Relaxed structures from a DFT study of these cases:
- the etch step (*Si)2SiCl2 + Cl2(g) → (*Si)SiCl3 + *SiCl (Cl2 breaking the Si-Si back bond; once the site has reacted with 1 Cl2) on Si(111), with one Cl on each top Si atom
- the etch step Cl2(g) → Cl (held as an anion, near the surface but with no covalent bond to it) + Cl (on its neighbour Si and the site's own Si), with the surface's Si-Si (the named bond) parted (the first reaction of Cl2 near the Si-Si back bond of (*Si)2SiCl2; once the site has reacted with 1 Cl2) on Si(111), with one Cl on each top Si atom

They can include metastable forms and reference structures, such as a clean host or a free molecule. Learned potentials proposed many of the starting structures, and made any amorphous part.

A slab (Cl9H9Si54), relaxed in r2SCAN+rVV10 with the first 27 atoms held:
72
Lattice="11.531 0 0 -5.7655 9.9861 0 0 0 25" pbc="T T F"
H 1.921 1.11 6
H 5.765 1.11 6
H 9.609 1.11 6
H 0 4.439 6
H 3.843 4.439 6
H 7.687 4.439 6
H -1.922 7.767 6
H 1.921 7.767 6
H 5.765 7.767 6
Si 1.922 1.11 7.495
Si 5.765 1.11 7.495
Si 9.609 1.11 7.495
Si 0 4.438 7.495
Si 3.844 4.438 7.495
Si 7.687 4.438 7.495
Si -1.922 7.767 7.495
Si 1.922 7.767 7.495
Si 5.766 7.767 7.495
Si 0 0 8.28
Si 3.844 0 8.28
Si 7.687 0 8.28
Si -1.922 3.329 8.28
Si 1.922 3.329 8.28
Si 5.766 3.329 8.28
Si -3.844 6.657 8.28
Si 0 6.657 8.28
Si 3.844 6.657 8.28
Si 0.001 -0.001 10.627
Si 3.843 0 10.628
Si 7.689 -0.001 10.629
Si -1.921 3.329 10.629
Si 1.923 3.328 10.629
Si 5.765 3.329 10.628
Si -3.842 6.657 10.629
Si 0.002 6.658 10.628
Si 3.845 6.658 10.628
Si 0.002 2.219 11.413
Si 3.844 2.218 11.415
Si 7.688 2.218 11.414
Si -1.919 5.548 11.414
Si 1.924 5.548 11.416
Si 5.767 5.546 11.413
Si -3.843 8.876 11.416
Si 0.001 8.877 11.413
Si 3.847 8.877 11.415
Si 0.002 2.219 13.768
Si 3.844 2.219 13.771
Si 7.688 2.219 13.77
Si -1.92 5.548 13.771
Si 1.925 5.548 13.771
Si 5.765 5.548 13.769
Si -3.842 8.877 13.771
Si 0.003 8.876 13.769
Si 3.846 8.875 13.77
Si 1.923 1.109 14.542
Si 5.766 1.109 14.539
Si 9.611 1.109 14.538
Si 0.003 4.437 14.539
Si 3.846 4.437 14.543
Si 7.689 4.439 14.536
Si -1.92 7.767 14.54
Si 1.925 7.767 14.541
Si 5.768 7.766 14.542
Cl 1.919 1.106 16.603
Cl 5.777 1.107 16.601
Cl 9.617 1.11 16.6
Cl -0.004 4.438 16.601
Cl 3.852 4.435 16.604
Cl 7.684 4.438 16.598
Cl -1.914 7.765 16.602
Cl 1.927 7.763 16.603
Cl 5.771 7.764 16.603

A slab (Cl11H9Si54), relaxed in r2SCAN+rVV10 with the first 27 atoms held:
74
Lattice="11.531 0 0 -5.7655 9.9861 0 0 0 25" pbc="T T F"
H 1.921 1.11 6
H 5.765 1.11 6
H 9.609 1.11 6
H 0 4.439 6
H 3.843 4.439 6
H 7.687 4.439 6
H -1.922 7.767 6
H 1.921 7.767 6
H 5.765 7.767 6
Si 1.922 1.11 7.495
Si 5.765 1.11 7.495
Si 9.609 1.11 7.495
Si 0 4.438 7.495
Si 3.844 4.438 7.495
Si 7.687 4.438 7.495
Si -1.922 7.767 7.495
Si 1.922 7.767 7.495
Si 5.766 7.767 7.495
Si 0 0 8.28
Si 3.844 0 8.28
Si 7.687 0 8.28
Si -1.922 3.329 8.28
Si 1.922 3.329 8.28
Si 5.766 3.329 8.28
Si -3.844 6.657 8.28
Si 0 6.657 8.28
Si 3.844 6.657 8.28
Si -3.726 6.727 10.53
Si 3.845 0.042 10.648
Si 5.741 3.343 10.646
Si 9.588 3.3 10.632
Si 0.038 6.636 10.649
Si 3.843 6.63 10.646
Si 1.896 9.971 10.632
Si 5.73 9.983 10.632
Si 1.904 3.318 10.666
Si 5.928 5.642 11.231
Si 7.648 2.205 11.414
Si -1.908 5.533 11.357
Si 3.812 8.85 11.414
Si -3.849 8.896 11.356
Si -0.024 8.862 11.429
Si -0.024 2.205 11.457
Si 3.804 2.228 11.557
Si 1.912 5.508 11.558
Cl 4.329 4.708 13.259
Si 6.109 5.746 13.562
Si -2.039 5.529 13.68
Si -3.921 8.78 13.68
Si -0.133 2.142 13.829
Si 7.553 2.163 13.772
Si -0.062 8.84 13.79
Si 3.724 8.787 13.771
Si 3.618 2.093 14.015
Si 1.704 5.413 14.014
Si 7.674 4.369 14.544
Si -1.997 7.723 14.512
Si 5.695 7.786 14.545
Si 1.731 0.895 14.576
Si 9.462 1.024 14.552
Si 5.638 1.065 14.626
Si -0.277 4.38 14.575
Si 1.818 7.676 14.627
Si 3.054 3.979 15.415
Cl 4.67 4.908 16.285
Cl 1.722 0.486 16.591
Cl 9.505 1.049 16.614
Cl 7.706 4.391 16.594
Cl -0.63 4.585 16.59
Cl -1.981 7.734 16.569
Cl 5.727 7.799 16.596
Cl 5.753 1.06 16.685
Cl 1.875 7.778 16.685
Cl 2.162 3.462 17.193

A slab (Cl13H9Si54), relaxed in r2SCAN+rVV10 with the first 27 atoms held:
76
Lattice="11.531 0 0 -5.7655 9.9861 0 0 0 25" pbc="T T F"
H 1.921 1.11 6
H 5.765 1.11 6
H 9.609 1.11 6
H 0 4.439 6
H 3.843 4.439 6
H 7.687 4.439 6
H -1.922 7.767 6
H 1.921 7.767 6
H 5.765 7.767 6
Si 1.922 1.11 7.495
Si 5.765 1.11 7.495
Si 9.609 1.11 7.495
Si 0 4.438 7.495
Si 3.844 4.438 7.495
Si 7.687 4.438 7.495
Si -1.922 7.767 7.495
Si 1.922 7.767 7.495
Si 5.766 7.767 7.495
Si 0 0 8.28
Si 3.844 0 8.28
Si 7.687 0 8.28
Si -1.922 3.329 8.28
Si 1.922 3.329 8.28
Si 5.766 3.329 8.28
Si -3.844 6.657 8.28
Si 0 6.657 8.28
Si 3.844 6.657 8.28
Si 7.682 0 10.639
Si 3.863 0.088 10.596
Si 5.667 3.285 10.649
Si 9.6 3.32 10.593
Si -3.831 6.723 10.583
Si 5.754 9.966 10.626
Si 2.023 3.272 10.676
Si 0.052 6.644 10.673
Si 3.794 6.617 10.657
Si 0.013 2.222 11.31
Si -1.936 5.555 11.282
Si 5.8 5.571 11.283
Si 7.661 2.247 11.361
Si 3.83 8.835 11.407
Si -3.792 8.944 11.376
Si -0.03 8.899 11.4
Si 1.921 5.463 11.622
Si 3.849 2.143 11.709
Si -0.084 2.278 13.624
Si -2.026 5.661 13.581
Si 5.922 5.716 13.594
Si 7.693 2.324 13.705
Si -3.833 9.009 13.733
Si 3.789 8.845 13.765
Si -0.049 8.988 13.763
Cl 4.284 4.418 13.981
Si 1.684 5.553 14.194
Si 9.57 1.082 14.471
Si -0.322 4.421 14.508
Si 7.674 4.534 14.491
Si -1.946 7.798 14.494
Si 5.815 7.887 14.512
Si 1.8 7.86 14.612
Si 1.672 1.205 14.694
Si 5.961 1.173 14.728
Si 3.813 1.568 15.459
Cl -0.947 4.014 16.431
Cl 9.609 0.706 16.497
Cl 7.323 4.646 16.519
Si 2.623 5.081 16.478
Cl -1.835 7.139 16.454
Cl 6.381 8.144 16.497
Cl 1.005 1.434 16.67
Cl 6.659 1.355 16.698
Cl 1.52 8.091 16.657
Cl 3.807 0.116 16.936
Cl 3.831 3.223 16.933
Cl 4.195 6.279 16.944
Cl 1.512 5.009 18.189

A slab (Cl11H9Si54), relaxed in r2SCAN+rVV10 with the first 27 atoms held:
74
Lattice="11.531 0 0 -5.7655 9.9861 0 0 0 27.5" pbc="T T F"
H 1.921 1.11 6
H 5.765 1.11 6
H 9.609 1.11 6
H 0 4.439 6
H 3.843 4.439 6
H 7.687 4.439 6
H -1.922 7.767 6
H 1.921 7.767 6
H 5.765 7.767 6
Si 1.922 1.11 7.495
Si 5.765 1.11 7.495
Si 9.609 1.11 7.495
Si 0 4.438 7.495
Si 3.844 4.438 7.495
Si 7.687 4.438 7.495
Si -1.922 7.767 7.495
Si 1.922 7.767 7.495
Si 5.766 7.767 7.495
Si 0 0 8.28
Si 3.844 0 8.28
Si 7.687 0 8.28
Si -1.922 3.329 8.28
Si 1.922 3.329 8.28
Si 5.766 3.329 8.28
Si -3.844 6.657 8.28
Si 0 6.657 8.28
Si 3.844 6.657 8.28
Si -3.726 6.727 10.53
Si 3.845 0.042 10.648
Si 5.741 3.343 10.646
Si 9.588 3.3 10.632
Si 0.038 6.636 10.649
Si 3.843 6.63 10.646
Si 1.895 9.971 10.632
Si 5.73 9.983 10.632
Si 1.904 3.318 10.666
Si 5.928 5.642 11.231
Si 7.648 2.205 11.414
Si -1.909 5.533 11.357
Si 3.812 8.85 11.414
Si -3.849 8.896 11.356
Si -0.024 8.862 11.429
Si -0.024 2.205 11.457
Si 3.804 2.228 11.557
Si 1.911 5.508 11.558
Cl 4.328 4.708 13.26
Si 6.109 5.746 13.562
Si -2.039 5.529 13.68
Si -3.921 8.78 13.68
Si -0.133 2.142 13.829
Si 7.553 2.163 13.772
Si -0.062 8.84 13.791
Si 3.724 8.787 13.771
Si 3.618 2.093 14.015
Si 1.704 5.413 14.014
Si 7.674 4.369 14.544
Si -1.997 7.723 14.512
Si 5.694 7.786 14.545
Si 1.731 0.894 14.576
Si 9.462 1.024 14.552
Si 5.638 1.065 14.626
Si -0.277 4.38 14.575
Si 1.818 7.676 14.627
Si 3.054 3.979 15.415
Cl 4.67 4.908 16.285
Cl 1.722 0.486 16.591
Cl 9.505 1.049 16.614
Cl 7.706 4.39 16.595
Cl -0.63 4.585 16.59
Cl -1.981 7.734 16.569
Cl 5.727 7.799 16.596
Cl 5.753 1.06 16.685
Cl 1.875 7.778 16.685
Cl 2.162 3.462 17.193

A slab (Cl13H9Si54), relaxed in r2SCAN+rVV10 with the first 27 atoms held:
76
Lattice="11.531 0 0 -5.7655 9.9861 0 0 0 27.5" pbc="T T F"
H 1.921 1.11 6
H 5.765 1.11 6
H 9.609 1.11 6
H 0 4.439 6
H 3.843 4.439 6
H 7.687 4.439 6
H -1.922 7.767 6
H 1.921 7.767 6
H 5.765 7.767 6
Si 1.922 1.11 7.495
Si 5.765 1.11 7.495
Si 9.609 1.11 7.495
Si 0 4.438 7.495
Si 3.844 4.438 7.495
Si 7.687 4.438 7.495
Si -1.922 7.767 7.495
Si 1.922 7.767 7.495
Si 5.766 7.767 7.495
Si 0 0 8.28
Si 3.844 0 8.28
Si 7.687 0 8.28
Si -1.922 3.329 8.28
Si 1.922 3.329 8.28
Si 5.766 3.329 8.28
Si -3.844 6.657 8.28
Si 0 6.657 8.28
Si 3.844 6.657 8.28
Si -3.728 6.728 10.531
Si 3.845 0.042 10.648
Si 5.743 3.342 10.647
Si 9.59 3.301 10.632
Si 0.035 6.635 10.647
Si 3.842 6.629 10.647
Si 1.896 9.97 10.631
Si 5.73 9.983 10.633
Si 1.906 3.317 10.666
Si 5.928 5.641 11.233
Si 7.651 2.205 11.412
Si -1.912 5.533 11.357
Si 3.812 8.848 11.415
Si -3.849 8.898 11.358
Si -0.024 8.86 11.426
Si -0.023 2.205 11.458
Si 3.806 2.228 11.56
Si 1.91 5.507 11.555
Cl 4.328 4.709 13.268
Si 6.113 5.744 13.565
Si -2.049 5.531 13.68
Si -3.92 8.783 13.683
Si -0.13 2.141 13.83
Si 7.557 2.16 13.768
Si -0.063 8.838 13.785
Si 3.726 8.785 13.772
Si 3.622 2.091 14.019
Si 1.695 5.418 14.008
Si -1.997 7.724 14.515
Si 5.698 7.786 14.548
Si 1.736 0.896 14.584
Si 9.466 1.022 14.551
Si 5.647 1.06 14.622
Si -0.286 4.382 14.57
Si 7.67 4.363 14.551
Si 1.818 7.678 14.627
Si 3.048 3.989 15.402
Cl 4.648 4.91 16.304
Cl 1.753 0.505 16.602
Cl 9.529 1.047 16.611
Cl 7.68 4.369 16.601
Cl -0.673 4.594 16.579
Cl -1.98 7.742 16.57
Cl 5.739 7.805 16.598
Cl 5.792 1.033 16.674
Cl 1.876 7.771 16.685
Cl 2.097 3.508 17.176
Cl 3.977 2.481 19.293
Cl 5.232 1.685 20.637

A slab (Cl13H9Si54), relaxed in r2SCAN+rVV10 with the first 27 atoms held:
76
Lattice="11.531 0 0 -5.7655 9.9861 0 0 0 27.5" pbc="T T F"
H 1.921 1.11 6
H 5.765 1.11 6
H 9.609 1.11 6
H 0 4.439 6
H 3.843 4.439 6
H 7.687 4.439 6
H -1.922 7.767 6
H 1.921 7.767 6
H 5.765 7.767 6
Si 1.922 1.11 7.495
Si 5.765 1.11 7.495
Si 9.609 1.11 7.495
Si 0 4.438 7.495
Si 3.844 4.438 7.495
Si 7.687 4.438 7.495
Si -1.922 7.767 7.495
Si 1.922 7.767 7.495
Si 5.766 7.767 7.495
Si 0 0 8.28
Si 3.844 0 8.28
Si 7.687 0 8.28
Si -1.922 3.329 8.28
Si 1.922 3.329 8.28
Si 5.766 3.329 8.28
Si -3.844 6.657 8.28
Si 0 6.657 8.28
Si 3.844 6.657 8.28
Si -3.725 6.727 10.53
Si 3.846 0.044 10.649
Si 5.744 3.342 10.647
Si 9.589 3.299 10.633
Si 0.033 6.636 10.648
Si 3.842 6.628 10.646
Si 1.897 9.969 10.632
Si 5.731 9.981 10.633
Si 1.904 3.318 10.665
Si 5.93 5.642 11.23
Si 7.65 2.202 11.414
Si -1.912 5.53 11.359
Si 3.814 8.847 11.416
Si -3.847 8.897 11.357
Si -0.024 8.861 11.429
Si -0.023 2.203 11.458
Si 3.806 2.231 11.558
Si 1.906 5.508 11.554
Cl 4.315 4.73 13.253
Si 6.11 5.741 13.561
Si -2.051 5.527 13.684
Si -3.917 8.785 13.681
Si -0.132 2.14 13.83
Si 7.556 2.154 13.771
Si -0.061 8.837 13.79
Si 3.729 8.78 13.774
Si 3.625 2.099 14.014
Si 1.692 5.411 14.009
Si 7.665 4.359 14.548
Si -1.997 7.721 14.514
Si 5.704 7.784 14.546
Si 1.739 0.9 14.578
Si 9.466 1.016 14.552
Si 5.64 1.061 14.626
Si -0.288 4.377 14.576
Si 1.819 7.672 14.627
Si 3.045 3.985 15.408
Cl 4.644 4.949 16.273
Cl 1.745 0.491 16.594
Cl 9.515 1.04 16.614
Cl 7.679 4.372 16.601
Cl -0.65 4.573 16.59
Cl -1.977 7.729 16.571
Cl 5.75 7.8 16.598
Cl 5.755 1.057 16.683
Cl 1.873 7.773 16.686
Cl 2.155 3.469 17.184
Cl 5.075 3.319 19.517
Cl 4.054 1.641 19.84

A slab (Cl13H9Si54), relaxed in r2SCAN+rVV10 with the first 27 atoms held:
76
Lattice="11.531 0 0 -5.7655 9.9861 0 0 0 27.5" pbc="T T F"
H 1.921 1.11 6
H 5.765 1.11 6
H 9.609 1.11 6
H 0 4.439 6
H 3.843 4.439 6
H 7.687 4.439 6
H -1.922 7.767 6
H 1.921 7.767 6
H 5.765 7.767 6
Si 1.922 1.11 7.495
Si 5.765 1.11 7.495
Si 9.609 1.11 7.495
Si 0 4.438 7.495
Si 3.844 4.438 7.495
Si 7.687 4.438 7.495
Si -1.922 7.767 7.495
Si 1.922 7.767 7.495
Si 5.766 7.767 7.495
Si 0 0 8.28
Si 3.844 0 8.28
Si 7.687 0 8.28
Si -1.922 3.329 8.28
Si 1.922 3.329 8.28
Si 5.766 3.329 8.28
Si -3.844 6.657 8.28
Si 0 6.657 8.28
Si 3.844 6.657 8.28
Si -3.725 6.725 10.531
Si 3.839 0.035 10.646
Si 5.737 3.34 10.645
Si 9.587 3.303 10.632
Si 0.044 6.636 10.65
Si 3.846 6.632 10.647
Si 1.893 9.976 10.632
Si 5.728 9.985 10.633
Si 1.904 3.319 10.666
Si 5.928 5.641 11.23
Si 7.646 2.21 11.417
Si -1.903 5.535 11.356
Si -3.855 8.893 11.358
Si -0.026 8.863 11.426
Si 3.809 8.853 11.413
Si -0.026 2.208 11.458
Si 3.799 2.218 11.552
Si 1.921 5.509 11.563
Cl 4.355 4.658 13.254
Si 6.106 5.746 13.561
Si -2.024 5.531 13.68
Si -3.933 8.767 13.683
Si -0.136 2.146 13.83
Si 7.545 2.174 13.776
Si -0.07 8.847 13.787
Si 3.719 8.799 13.771
Si 3.601 2.076 14.011
Si 1.728 5.419 14.021
Si 7.686 4.383 14.545
Si -2 7.724 14.513
Si 5.676 7.779 14.548
Si 1.715 0.881 14.579
Si 9.455 1.036 14.554
Si 5.631 1.071 14.627
Si -0.257 4.388 14.577
Si 1.812 7.688 14.62
Si 3.066 3.962 15.414
Cl 4.729 4.819 16.268
Cl 1.679 0.476 16.594
Cl 9.499 1.06 16.616
Cl 7.748 4.414 16.596
Cl -0.595 4.608 16.593
Cl -1.991 7.744 16.569
Cl 5.682 7.771 16.597
Cl 5.742 1.071 16.686
Cl 1.834 7.823 16.682
Cl 2.183 3.454 17.198
Cl 3.466 6.374 19.234
Cl 4.538 4.934 20.096
